Relaxed crystal structures

Ru3Te5 (R-3m), relaxed in r2SCAN+rVV10:
{"group": "R-3m", "cell": {"a": 3.776, "c": 45.012}, "sites": [["Ru", "3a", 0, 0, 0], ["Ru", "6c", 0, 0, 0.1261], ["Te", "3b", 0, 0, 0.5], ["Te", "6c", 0, 0, 0.237], ["Te", "6c", 0, 0, 0.3665]]}

Ru3Te5 (C2/c), relaxed in r2SCAN+rVV10:
{"group": "C2/c", "cell": {"a": 16.104, "b": 6.687, "c": 6.52, "beta": 96.57}, "sites": [["Ru", "8f", 0.057, 0.2538, 0.9411], ["Ru", "4d", 0.25, 0.25, 0.5], ["Te", "8f", 0.1009, 0.3904, 0.5913], ["Te", "4e", 0, 0.0691, 0.25], ["Te", "8f", 0.2015, 0.1198, 0.1129]]}

Ru3Te5 (C2/c), relaxed in r2SCAN+rVV10:
{"group": "C2/c", "cell": {"a": 16.164, "b": 6.686, "c": 6.69, "beta": 94.96}, "sites": [["Ru", "8f", 0.0552, 0.25, 0.0898], ["Ru", "4d", 0.25, 0.25, 0.5], ["Te", "8f", 0.0975, 0.402, 0.4471], ["Te", "4e", 0, 0.9239, 0.25], ["Te", "8f", 0.2076, 0.1129, 0.1316]]}

Ru3Te5 (Cmc21), relaxed in r2SCAN+rVV10:
{"group": "Cmc2_1", "cell": {"a": 4.015, "b": 166.71, "c": 5.322}, "sites": [["Ru", "4a", 0, 0.0011, 0.72], ["Ru", "4a", 0.5, 0.0084, 0.4733], ["Ru", "4a", 0.5, 0.0069, 0.9672], ["Te", "4a", 0, 0.0147, 0.1956], ["Ru", "4a", 0, 0.0287, -0.0351], ["Te", "4a", 0.5, 0.0228, 0.6953], ["Te", "4a", 0.5, 0.0338, 0.2457], ["Ru", "4a", 0.5, 0.0478, 0.467], ["Te", "4a", 0, 0.0427, 0.7454], ["Te", "4a", 0, 0.053, 0.1853], ["Ru", "4a", 0, 0.0671, -0.0332], ["Te", "4a", 0.5, 0.062, 0.686], ["Te", "4a", 0.5, 0.0722, 0.2476], ["Ru", "4a", 0.5, 0.0863, 0.4668], ["Te", "4a", 0, 0.0812, 0.7476], ["Te", "4a", 0, 0.0915, 0.186], ["Ru", "4a", 0, 0.1056, -0.0332], ["Te", "4a", 0.5, 0.1005, 0.686], ["Te", "4a", 0.5, 0.1107, 0.2476], ["Ru", "4a", 0.5, 0.1249, 0.4668], ["Te", "4a", 0, 0.1197, 0.7476], ["Te", "4a", 0, 0.13, 0.186], ["Ru", "4a", 0, 0.1441, -0.0332], ["Te", "4a", 0.5, 0.139, 0.686], ["Te", "4a", 0.5, 0.1492, 0.2476], ["Ru", "4a", 0.5, 0.1634, 0.4668], ["Te", "4a", 0, 0.1582, 0.7476], ["Te", "4a", 0, 0.1685, 0.186], ["Ru", "4a", 0, 0.1826, -0.0332], ["Te", "4a", 0.5, 0.1775, 0.686], ["Te", "4a", 0.5, 0.1877, 0.2476], ["Ru", "4a", 0.5, 0.2019, 0.4668], ["Te", "4a", 0, 0.1967, 0.7476], ["Te", "4a", 0, 0.207, 0.186], ["Ru", "4a", 0, 0.2211, -0.0332], ["Te", "4a", 0.5, 0.216, 0.686], ["Te", "4a", 0.5, 0.2262, 0.2476], ["Ru", "4a", 0.5, 0.2404, 0.4668], ["Te", "4a", 0, 0.2352, 0.7476], ["Te", "4a", 0, 0.2455, 0.186]]}

Ru3Te5 (Pmn21), relaxed in r2SCAN+rVV10:
{"group": "Pmn2_1", "cell": {"a": 3.971, "b": 33.352, "c": 5.355}, "sites": [["Ru", "2a", 0, 0.0686, 0], ["Ru", "2a", 0, 0.0466, 0.5047], ["Te", "2a", 0.5, 0.0216, 0.7825], ["Te", "2a", 0.5, 0.0917, 0.2836], ["Ru", "2a", 0.5, 0.1634, 0.4881], ["Te", "2a", 0, 0.1352, 0.764], ["Te", "2a", 0, 0.1885, 0.2048], ["Ru", "2a", 0, 0.2592, -0.012], ["Te", "2a", 0.5, 0.2334, 0.7068], ["Te", "2a", 0.5, 0.2848, 0.2711], ["Ru", "2a", 0.5, 0.3556, 0.4879], ["Te", "2a", 0, 0.3298, 0.7701], ["Te", "2a", 0, 0.3811, 0.2053], ["Ru", "2a", 0, 0.4519, -0.012], ["Te", "2a", 0.5, 0.4262, 0.7057], ["Te", "2a", 0.5, 0.4775, 0.2704]]}

Ru3Te5 (Cmc21), relaxed in r2SCAN+rVV10:
{"group": "Cmc2_1", "cell": {"a": 3.955, "b": 33.408, "c": 5.368}, "sites": [["Ru", "4a", 0, 0.0117, 0], ["Te", "4a", 0.5, 0.0344, 0.289], ["Ru", "4a", 0.5, 0.1063, 0.4904], ["Te", "4a", 0, 0.0782, 0.7659], ["Te", "4a", 0, 0.1312, 0.2055], ["Ru", "4a", 0, 0.2019, 0.9889], ["Te", "4a", 0.5, 0.1761, 0.707], ["Te", "4a", 0.5, 0.2276, 0.273]]}

Ru3Te5 (Cm), relaxed in r2SCAN+rVV10:
{"group": "Cm", "cell": {"a": 166.992, "b": 4.027, "c": 5.303, "beta": 90.52}, "sites": [["Ru", "2a", 0, 0, 0], ["Ru", "2a", 0.0036, 0, 0.4976], ["Ru", "2a", 0.0148, 0, 0.8997], ["Ru", "2a", 0.019, 0, 0.3832], ["Ru", "2a", 0.0059, 0.5, 0.7544], ["Ru", "2a", 0.0105, 0.5, 0.2076], ["Te", "2a", 0.9946, 0.5, 0.3181], ["Te", "2a", 0.0235, 0.5, 0.6799], ["Ru", "2a", 0.0381, 0.5, 0.8994], ["Te", "2a", 0.0327, 0, 0.1727], ["Te", "2a", 0.0431, 0, 0.6195], ["Ru", "2a", 0.0572, 0, 0.4023], ["Te", "2a", 0.0521, 0.5, 0.1215], ["Te", "2a", 0.0623, 0.5, 0.6849], ["Ru", "2a", 0.0765, 0.5, 0.9077], ["Te", "2a", 0.0713, 0, 0.1866], ["Te", "2a", 0.0816, 0, 0.6284], ["Ru", "2a", 0.0957, 0, 0.4132], ["Te", "2a", 0.0905, 0.5, 0.1314], ["Te", "2a", 0.1008, 0.5, 0.6953], ["Ru", "2a", 0.1149, 0.5, 0.9187], ["Te", "2a", 0.1098, 0, 0.1976], ["Te", "2a", 0.12, 0, 0.6396], ["Ru", "2a", 0.1341, 0, 0.4242], ["Te", "2a", 0.129, 0.5, 0.1423], ["Te", "2a", 0.1392, 0.5, 0.7062], ["Ru", "2a", 0.1534, 0.5, 0.9297], ["Te", "2a", 0.1482, 0, 0.2086], ["Te", "2a", 0.1585, 0, 0.6506], ["Ru", "2a", 0.1726, 0, 0.4351], ["Te", "2a", 0.1675, 0.5, 0.1533], ["Te", "2a", 0.1777, 0.5, 0.7171], ["Ru", "2a", 0.1918, 0.5, 0.9406], ["Te", "2a", 0.1867, 0, 0.2196], ["Te", "2a", 0.1969, 0, 0.6615], ["Ru", "2a", 0.211, 0, 0.4461], ["Te", "2a", 0.2059, 0.5, 0.1642], ["Te", "2a", 0.2162, 0.5, 0.728], ["Ru", "2a", 0.2303, 0.5, 0.9516], ["Te", "2a", 0.2251, 0, 0.2305], ["Te", "2a", 0.2354, 0, 0.6725], ["Ru", "2a", 0.2495, 0, 0.457], ["Te", "2a", 0.2444, 0.5, 0.1751], ["Te", "2a", 0.2546, 0.5, 0.739], ["Ru", "2a", 0.2687, 0.5, 0.9625], ["Te", "2a", 0.2636, 0, 0.2415], ["Te", "2a", 0.2738, 0, 0.6835], ["Ru", "2a", 0.2879, 0, 0.468], ["Te", "2a", 0.2828, 0.5, 0.1861], ["Te", "2a", 0.2931, 0.5, 0.7499], ["Ru", "2a", 0.3072, 0.5, 0.9735], ["Te", "2a", 0.302, 0, 0.2524], ["Te", "2a", 0.3123, 0, 0.6944], ["Ru", "2a", 0.3264, 0, 0.4789], ["Te", "2a", 0.3213, 0.5, 0.197], ["Te", "2a", 0.3315, 0.5, 0.7608], ["Ru", "2a", 0.3456, 0.5, 0.9844], ["Te", "2a", 0.3405, 0, 0.2634], ["Te", "2a", 0.3507, 0, 0.7054], ["Ru", "2a", 0.3648, 0, 0.4899], ["Te", "2a", 0.3597, 0.5, 0.208], ["Te", "2a", 0.37, 0.5, 0.7718], ["Ru", "2a", 0.3841, 0.5, 0.9953], ["Te", "2a", 0.3789, 0, 0.2743], ["Te", "2a", 0.3892, 0, 0.7163], ["Ru", "2a", 0.4033, 0, 0.5008], ["Te", "2a", 0.3982, 0.5, 0.2189], ["Te", "2a", 0.4084, 0.5, 0.7827], ["Ru", "2a", 0.4225, 0.5, 0.0063], ["Te", "2a", 0.4174, 0, 0.2852], ["Te", "2a", 0.4276, 0, 0.7273], ["Ru", "2a", 0.4418, 0, 0.5117], ["Te", "2a", 0.4366, 0.5, 0.2298], ["Te", "2a", 0.4469, 0.5, 0.7936], ["Ru", "2a", 0.461, 0.5, 0.017], ["Te", "2a", 0.4559, 0, 0.2964], ["Te", "2a", 0.4661, 0, 0.7393], ["Ru", "2a", 0.4801, 0, 0.525], ["Te", "2a", 0.4751, 0.5, 0.2427], ["Te", "2a", 0.4856, 0.5, 0.8029]]}

Ru3Te5 (P21/c), relaxed in r2SCAN+rVV10:
{"group": "P2_1/c", "cell": {"a": 17.093, "b": 5.509, "c": 7.591, "beta": 94.07}, "sites": [["Ru", "4e", 0.0011, 0.0035, 0.2078], ["Ru", "4e", 0.2059, 0.0086, 0.5346], ["Ru", "4e", 0.4018, 0.0009, 0.8448], ["Te", "4e", 0.0694, 0.7023, 0.0111], ["Te", "4e", 0.1322, 0.2402, 0.7772], ["Te", "4e", 0.2755, 0.7236, 0.782], ["Te", "4e", 0.3305, 0.2153, 0.0994], ["Te", "4e", 0.4734, 0.7175, 0.0903]]}
